Relaxed structures from a DFT study of P on W's site at the top of the slip by 1/2[1-11] on (110) in W (Im-3m)

They can include metastable forms and reference structures, such as a clean host or a free molecule. Learned potentials proposed many of the starting structures, and made any amorphous part.

A guest at one site (PW119), relaxed in r2SCAN with the slip held:
120
Lattice="7.3183 -5.1748 0 1.8296 10.3497 0 0.4574 -1.2937 22.5901" pbc="T T T"
W 5.489 -3.881 1.032
W 1.83 -1.293 1.033
W 4.575 -1.294 1.034
W 7.318 -1.294 1.033
W 0.915 1.294 1.034
W 3.659 1.293 1.032
W 6.403 1.294 1.033
W 2.745 3.881 1.032
W 5.489 3.881 1.034
W 8.233 3.881 1.033
W 1.829 6.469 1.032
W 4.574 6.469 1.035
W 7.319 -5.174 3.281
W 3.66 -2.587 3.281
W 6.404 -2.587 3.28
W 2.744 0 3.279
W 5.488 0.001 3.281
W 8.235 -0.001 3.28
W 1.829 2.587 3.28
W 4.572 2.588 3.28
W 7.319 2.588 3.279
W 3.657 5.174 3.279
W 6.405 5.174 3.281
W 2.742 7.763 3.28
W 5.489 -3.886 5.522
W 1.829 -1.296 5.517
W 4.574 -1.294 5.529
W 7.319 -1.292 5.518
W 0.915 1.294 5.531
W 3.658 1.299 5.522
W 6.406 1.297 5.518
W 2.744 3.88 5.524
W 5.49 3.881 5.525
W 8.234 3.882 5.525
W 1.829 6.468 5.524
W 4.571 6.465 5.518
W 3.658 -2.593 7.748
W 6.396 -2.579 7.748
W 2.75 -0.007 7.749
W 5.49 0.006 7.748
W 7.334 -5.169 7.79
W 8.233 -0.002 7.758
W 1.813 2.582 7.789
W 4.573 2.586 7.761
W 7.319 2.588 7.756
W 3.659 5.174 7.755
W 6.405 5.175 7.761
W 2.745 7.765 7.758
P 0.92 1.3 9.88
W 5.522 -3.874 9.981
W 1.824 -1.297 9.988
W 4.574 -1.294 9.969
W 7.321 -1.292 9.988
W 3.627 1.282 9.981
W 6.41 1.273 9.993
W 2.75 3.9 10
W 5.487 3.881 10.001
W 8.225 3.864 10.001
W 1.831 6.467 10.006
W 4.567 6.489 9.992
W 6.889 -3.843 12.314
W 2.256 1.255 12.315
W 3.198 -1.299 12.404
W 5.951 -1.289 12.407
W 5.022 1.305 12.411
W 7.765 1.3 12.432
W 1.386 3.931 12.449
W 4.116 3.885 12.431
W 6.862 3.877 12.433
W 3.212 6.465 12.429
W 5.957 6.457 12.41
W 2.273 9.006 12.45
W 5.044 -2.595 14.633
W 7.777 -2.596 14.634
W 1.371 0.007 14.634
W 4.103 0.008 14.633
W 3.191 2.587 14.641
W 7.786 5.175 14.64
W 6.854 0.002 14.664
W 5.941 2.588 14.662
W 8.692 2.585 14.669
W 2.287 5.176 14.668
W 5.034 5.176 14.662
W 4.124 7.76 14.664
W 6.863 -3.88 16.881
W 3.205 -1.293 16.883
W 5.943 -1.295 16.883
W 2.285 1.293 16.882
W 5.026 1.295 16.891
W 7.774 1.293 16.897
W 1.37 3.879 16.891
W 4.116 3.881 16.894
W 6.862 3.882 16.893
W 3.204 6.469 16.898
W 5.951 6.466 16.891
W 2.289 9.059 16.891
W 5.032 -2.587 19.133
W 7.773 -2.589 19.13
W 1.374 0.001 19.131
W 4.116 0 19.133
W 6.861 -0.001 19.133
W 3.201 2.587 19.133
W 5.945 2.587 19.133
W 8.691 2.589 19.136
W 2.286 5.174 19.136
W 5.032 5.176 19.134
W 7.777 5.175 19.134
W 4.117 7.763 19.133
W 6.862 -3.881 21.38
W 3.202 -1.293 21.381
W 5.946 -1.294 21.379
W 2.286 1.294 21.38
W 5.031 1.294 21.379
W 7.775 1.294 21.379
W 1.371 3.88 21.381
W 4.117 3.88 21.38
W 6.861 3.882 21.381
W 3.203 6.469 21.381
W 5.946 6.469 21.38
W 2.288 9.056 21.38

A guest at one site (PW119), relaxed in r2SCAN with the slip held:
120
Lattice="7.3183 -5.1748 0 1.8296 10.3497 0 0.4574 -1.2937 22.5901" pbc="T T T"
W 5.489 -3.881 1.034
W 1.83 -1.294 1.034
W 4.573 -1.294 1.034
W 7.321 -1.296 1.036
W 0.914 1.293 1.036
W 3.656 1.296 1.036
W 6.403 1.294 1.033
W 2.745 3.881 1.033
W 5.492 3.879 1.036
W 8.234 3.882 1.036
W 1.827 6.471 1.036
W 4.574 6.469 1.034
W 7.319 -5.175 3.283
W 3.659 -2.587 3.291
W 6.402 -2.585 3.273
W 2.747 -0.001 3.273
W 5.492 0.004 3.276
W 8.233 0 3.28
W 1.826 2.583 3.288
W 4.573 2.587 3.281
W 7.321 2.592 3.287
W 3.656 5.171 3.275
W 6.401 5.176 3.274
W 2.746 7.759 3.273
W 5.488 -3.881 5.52
W 1.83 -1.294 5.521
W 4.576 -1.293 5.512
W 7.318 -1.298 5.519
W 0.914 1.29 5.52
W 3.657 1.289 5.52
W 6.398 1.286 5.514
W 2.75 3.889 5.514
W 5.491 3.886 5.519
W 8.235 3.886 5.52
W 1.83 6.473 5.519
W 4.571 6.467 5.513
P 7.313 -5.178 7.741
W 3.659 -2.587 7.748
W 6.405 -2.591 7.743
W 2.742 -0.001 7.743
W 5.491 -0.006 7.749
W 8.234 0 7.749
W 1.839 2.601 7.739
W 4.575 2.588 7.748
W 7.31 2.576 7.739
W 3.658 5.179 7.75
W 6.406 5.176 7.744
W 2.744 7.768 7.743
W 5.464 -3.895 9.975
W 1.858 -1.282 9.98
W 4.576 -1.304 9.992
W 7.317 -1.316 9.979
W 0.892 1.284 9.959
W 3.651 1.294 9.972
W 6.402 1.296 9.99
W 2.746 3.878 9.993
W 5.496 3.88 9.976
W 8.256 3.894 9.963
W 1.829 6.493 9.978
W 4.573 6.477 9.992
W 6.873 -3.88 12.408
W 3.181 -1.296 12.409
W 5.947 -1.281 12.42
W 2.281 1.288 12.397
W 5.029 1.289 12.415
W 7.779 1.288 12.419
W 1.37 3.886 12.421
W 4.119 3.889 12.417
W 6.867 3.885 12.4
W 3.202 6.457 12.418
W 5.968 6.472 12.406
W 2.272 9.052 12.411
W 5.03 -2.586 14.658
W 7.776 -2.589 14.656
W 1.374 -0.002 14.652
W 4.116 0.003 14.658
W 6.861 0.002 14.662
W 3.202 2.586 14.656
W 5.946 2.589 14.657
W 8.692 2.589 14.657
W 2.286 5.173 14.662
W 5.031 5.172 14.659
W 7.774 5.177 14.653
W 4.118 7.76 14.658
W 6.861 -3.882 16.892
W 3.201 -1.294 16.895
W 5.946 -1.293 16.895
W 2.287 1.294 16.894
W 5.031 1.294 16.894
W 7.776 1.294 16.896
W 1.372 3.88 16.896
W 4.118 3.881 16.895
W 6.861 3.881 16.893
W 3.202 6.469 16.895
W 5.946 6.469 16.895
W 2.287 9.056 16.893
W 5.032 -2.587 19.137
W 7.775 -2.587 19.137
W 1.372 0 19.136
W 4.117 0 19.137
W 6.861 0 19.135
W 3.202 2.586 19.135
W 5.945 2.588 19.138
W 8.69 2.588 19.137
W 2.288 5.174 19.137
W 5.031 5.175 19.136
W 7.776 5.175 19.136
W 4.116 7.762 19.137
W 6.861 -3.882 21.383
W 3.201 -1.293 21.383
W 5.946 -1.294 21.385
W 2.287 1.294 21.382
W 5.032 1.293 21.381
W 7.776 1.294 21.382
W 1.372 3.881 21.381
W 4.117 3.881 21.385
W 6.861 3.881 21.383
W 3.202 6.469 21.383
W 5.946 6.468 21.383
W 2.288 9.056 21.384

A guest at one site (PW119), relaxed in r2SCAN with the slip held:
120
Lattice="7.3183 -5.1748 0 1.8296 10.3497 0 0.4574 -1.2937 22.5901" pbc="T T T"
W 5.486 -3.88 1.031
W 1.832 -1.295 1.031
W 4.574 -1.293 1.047
W 7.315 -1.292 1.031
W 0.915 1.293 1.039
W 3.662 1.293 1.031
W 6.407 1.298 1.032
W 2.741 3.875 1.045
W 5.489 3.881 1.037
W 8.236 3.887 1.047
W 1.829 6.468 1.038
W 4.571 6.464 1.032
W 7.319 -5.174 3.278
W 3.658 -2.587 3.271
W 6.407 -2.589 3.275
W 2.742 0.001 3.275
W 5.491 0.001 3.271
W 8.231 -0.005 3.28
W 1.828 2.585 3.278
W 4.571 2.583 3.281
W 7.312 2.581 3.275
W 3.665 5.182 3.276
W 6.406 5.18 3.281
W 2.747 7.768 3.28
W 5.493 -3.879 5.509
W 1.83 -1.286 5.511
W 4.575 -1.294 5.509
W 7.317 -1.303 5.513
P 0.915 1.301 5.518
W 3.654 1.29 5.509
W 6.403 1.289 5.51
W 2.751 3.889 5.51
W 5.489 3.88 5.513
W 8.227 3.873 5.51
W 1.829 6.468 5.509
W 4.575 6.472 5.51
W 7.322 -5.167 7.734
W 3.658 -2.588 7.745
W 6.406 -2.588 7.739
W 2.742 -0.001 7.739
W 5.491 0.002 7.744
W 8.231 -0.006 7.734
W 1.826 2.579 7.733
W 4.571 2.581 7.734
W 7.316 2.58 7.742
W 3.661 5.182 7.742
W 6.406 5.181 7.734
W 2.747 7.768 7.734
W 5.486 -3.882 9.994
W 1.834 -1.289 9.983
W 4.575 -1.293 9.957
W 7.313 -1.297 9.984
W 0.916 1.292 9.975
W 3.664 1.292 9.993
W 6.407 1.299 9.986
W 2.74 3.874 9.959
W 5.487 3.883 9.968
W 8.237 3.889 9.957
W 1.829 6.468 9.982
W 4.571 6.465 9.987
W 6.861 -3.879 12.42
W 3.206 -1.293 12.414
W 5.941 -1.297 12.414
W 2.285 1.294 12.419
W 5.032 1.3 12.424
W 7.776 1.291 12.421
W 1.371 3.885 12.409
W 4.114 3.88 12.403
W 6.866 3.881 12.403
W 3.202 6.471 12.421
W 5.944 6.46 12.425
W 2.29 9.054 12.409
W 5.031 -2.587 14.663
W 7.774 -2.588 14.659
W 1.373 0 14.66
W 4.117 0 14.661
W 6.862 -0.002 14.662
W 3.201 2.59 14.661
W 5.946 2.588 14.659
W 8.689 2.589 14.661
W 2.289 5.173 14.66
W 5.032 5.174 14.66
W 7.776 5.173 14.66
W 4.116 7.764 14.661
W 6.861 -3.881 16.897
W 3.202 -1.294 16.899
W 5.946 -1.294 16.897
W 2.286 1.294 16.897
W 5.032 1.294 16.898
W 7.776 1.294 16.896
W 1.372 3.882 16.898
W 4.117 3.88 16.896
W 6.86 3.882 16.899
W 3.202 6.468 16.898
W 5.946 6.468 16.897
W 2.287 9.056 16.897
W 5.032 -2.587 19.14
W 7.776 -2.587 19.14
W 1.372 -0.001 19.141
W 4.116 0 19.14
W 6.861 0.001 19.142
W 3.202 2.587 19.138
W 5.946 2.587 19.137
W 8.69 2.587 19.139
W 2.287 5.175 19.137
W 5.031 5.175 19.142
W 7.776 5.174 19.139
W 4.116 7.762 19.14
W 6.86 -3.881 21.385
W 3.203 -1.294 21.385
W 5.945 -1.295 21.386
W 2.286 1.294 21.388
W 5.029 1.296 21.387
W 7.776 1.293 21.383
W 1.375 3.879 21.386
W 4.116 3.882 21.384
W 6.864 3.879 21.387
W 3.199 6.471 21.388
W 5.947 6.47 21.385
W 2.287 9.056 21.387

A guest at one site (PW119), relaxed in r2SCAN with the slip held:
120
Lattice="7.3183 -5.1748 0 1.8296 10.3497 0 0.4574 -1.2937 22.5901" pbc="T T T"
W 5.49 -3.882 1.035
W 1.828 -1.293 1.035
W 4.575 -1.293 1.028
W 7.317 -1.299 1.038
W 0.913 1.292 1.038
W 3.655 1.29 1.038
W 6.397 1.287 1.031
W 2.751 3.889 1.031
W 5.493 3.885 1.037
W 8.236 3.884 1.038
W 1.831 6.473 1.037
W 4.573 6.467 1.029
P 7.317 -5.183 3.289
W 3.659 -2.587 3.272
W 6.403 -2.594 3.272
W 2.739 -0.002 3.27
W 5.487 -0.003 3.271
W 8.234 0.001 3.27
W 1.836 2.596 3.27
W 4.574 2.589 3.27
W 7.313 2.58 3.27
W 3.661 5.178 3.272
W 6.409 5.179 3.27
W 2.745 7.769 3.272
W 5.489 -3.879 5.506
W 1.829 -1.295 5.507
W 4.576 -1.292 5.511
W 7.316 -1.3 5.5
W 0.913 1.29 5.498
W 3.654 1.29 5.5
W 6.398 1.287 5.506
W 2.75 3.888 5.506
W 5.494 3.885 5.5
W 8.235 3.885 5.499
W 1.832 6.474 5.5
W 4.572 6.467 5.511
W 7.318 -5.175 7.73
W 3.66 -2.588 7.725
W 6.403 -2.585 7.744
W 2.747 -0.001 7.743
W 5.49 0.005 7.739
W 8.233 0 7.734
W 1.827 2.582 7.726
W 4.574 2.588 7.735
W 7.322 2.591 7.727
W 3.657 5.171 7.739
W 6.4 5.177 7.743
W 2.745 7.76 7.744
W 5.489 -3.882 9.98
W 1.831 -1.295 9.977
W 4.575 -1.295 9.984
W 7.32 -1.296 9.975
W 0.914 1.293 9.979
W 3.654 1.3 9.977
W 6.401 1.295 9.984
W 2.744 3.882 9.982
W 5.494 3.876 9.976
W 8.236 3.879 9.977
W 1.827 6.47 9.978
W 4.574 6.472 9.984
W 6.861 -3.881 12.419
W 3.199 -1.295 12.419
W 5.947 -1.291 12.416
W 2.29 1.291 12.419
W 5.035 1.288 12.419
W 7.777 1.294 12.421
W 1.373 3.879 12.417
W 4.115 3.884 12.417
W 6.858 3.884 12.416
W 3.201 6.467 12.418
W 5.946 6.47 12.421
W 2.285 9.059 12.417
W 5.031 -2.587 14.663
W 7.775 -2.587 14.664
W 1.371 0 14.663
W 4.117 0 14.664
W 6.861 -0.001 14.661
W 3.202 2.586 14.661
W 5.945 2.588 14.665
W 8.69 2.588 14.663
W 2.288 5.175 14.664
W 5.031 5.175 14.663
W 7.776 5.175 14.664
W 4.116 7.763 14.664
W 6.861 -3.881 16.9
W 3.2 -1.293 16.901
W 5.946 -1.294 16.903
W 2.288 1.294 16.899
W 5.032 1.293 16.898
W 7.776 1.294 16.9
W 1.373 3.88 16.898
W 4.116 3.882 16.903
W 6.862 3.88 16.9
W 3.201 6.469 16.9
W 5.946 6.468 16.901
W 2.287 9.056 16.901
W 5.031 -2.588 19.142
W 7.778 -2.589 19.143
W 1.371 -0.001 19.145
W 4.114 0.002 19.143
W 6.861 0 19.141
W 3.202 2.587 19.141
W 5.949 2.586 19.144
W 8.691 2.588 19.144
W 2.285 5.177 19.144
W 5.031 5.175 19.142
W 7.775 5.175 19.142
W 4.118 7.762 19.142
W 6.859 -3.879 21.382
W 3.204 -1.295 21.383
W 5.949 -1.29 21.384
W 2.283 1.288 21.396
W 5.031 1.294 21.389
W 7.779 1.299 21.395
W 1.372 3.881 21.389
W 4.114 3.877 21.383
W 6.858 3.882 21.383
W 3.204 6.466 21.382
W 5.946 6.469 21.399
W 2.287 9.056 21.391

A guest at one site (PW119), relaxed in r2SCAN with the slip held:
120
Lattice="7.3183 -5.1748 0 1.8296 10.3497 0 0.4574 -1.2937 22.5901" pbc="T T T"
W 5.495 -3.88 1.028
W 1.83 -1.289 1.028
W 4.575 -1.295 1.029
W 7.317 -1.301 1.029
P 0.916 1.306 1.011
W 3.653 1.29 1.026
W 6.401 1.29 1.028
W 2.75 3.888 1.029
W 5.488 3.88 1.028
W 8.228 3.871 1.029
W 1.829 6.467 1.028
W 4.576 6.472 1.028
W 7.32 -5.172 3.26
W 3.658 -2.588 3.271
W 6.405 -2.589 3.268
W 2.743 0 3.266
W 5.49 0.002 3.27
W 8.231 -0.005 3.262
W 1.828 2.585 3.26
W 4.57 2.583 3.262
W 7.313 2.58 3.268
W 3.664 5.182 3.267
W 6.408 5.179 3.261
W 2.746 7.768 3.262
W 5.486 -3.88 5.508
W 1.831 -1.295 5.507
W 4.574 -1.294 5.492
W 7.317 -1.291 5.508
W 0.915 1.294 5.499
W 3.662 1.292 5.507
W 6.406 1.298 5.506
W 2.741 3.875 5.494
W 5.489 3.881 5.5
W 8.237 3.886 5.493
W 1.83 6.468 5.501
W 4.571 6.464 5.505
W 7.319 -5.174 7.737
W 3.66 -2.586 7.739
W 6.402 -2.587 7.74
W 2.745 -0.001 7.739
W 5.489 -0.001 7.739
W 8.235 -0.003 7.736
W 1.83 2.587 7.737
W 4.571 2.59 7.735
W 7.318 2.588 7.74
W 3.659 5.175 7.741
W 6.406 5.172 7.736
W 2.742 7.764 7.736
W 5.489 -3.883 9.982
W 1.829 -1.292 9.984
W 4.574 -1.293 9.982
W 7.32 -1.291 9.985
W 0.915 1.292 9.98
W 3.66 1.294 9.982
W 6.403 1.296 9.976
W 2.745 3.878 9.985
W 5.489 3.883 9.987
W 8.232 3.88 9.985
W 1.828 6.469 9.985
W 4.574 6.467 9.978
W 6.86 -3.878 12.421
W 3.202 -1.295 12.422
W 5.946 -1.296 12.422
W 2.286 1.295 12.421
W 5.033 1.295 12.42
W 7.778 1.291 12.421
W 1.372 3.882 12.426
W 4.117 3.881 12.422
W 6.862 3.881 12.427
W 3.201 6.47 12.423
W 5.944 6.467 12.419
W 2.286 9.055 12.423
W 5.031 -2.588 14.669
W 7.776 -2.588 14.667
W 1.372 0 14.667
W 4.116 0.001 14.665
W 6.86 0.001 14.669
W 3.202 2.588 14.666
W 5.947 2.587 14.664
W 8.69 2.586 14.668
W 2.287 5.176 14.664
W 5.031 5.175 14.671
W 7.776 5.174 14.666
W 4.117 7.762 14.666
W 6.861 -3.881 16.904
W 3.202 -1.293 16.903
W 5.945 -1.294 16.903
W 2.287 1.293 16.905
W 5.029 1.296 16.905
W 7.776 1.293 16.901
W 1.374 3.879 16.905
W 4.117 3.881 16.902
W 6.863 3.879 16.906
W 3.2 6.47 16.906
W 5.947 6.469 16.903
W 2.287 9.057 16.905
W 7.774 -2.585 19.139
W 1.372 0 19.149
W 4.119 -0.001 19.139
W 6.865 0.005 19.141
W 5.946 2.587 19.146
W 2.287 5.175 19.147
W 5.028 5.169 19.142
W 7.773 5.176 19.14
W 4.118 7.76 19.139
W 5.031 -2.587 19.155
W 3.197 2.582 19.152
W 8.695 2.593 19.154
W 6.862 -3.882 21.384
W 3.201 -1.294 21.385
W 5.948 -1.292 21.379
W 2.284 1.292 21.389
W 5.027 1.29 21.389
W 7.769 1.287 21.384
W 1.371 3.876 21.389
W 4.122 3.888 21.384
W 6.865 3.885 21.39
W 3.204 6.474 21.389
W 5.945 6.468 21.379
W 2.289 9.057 21.39
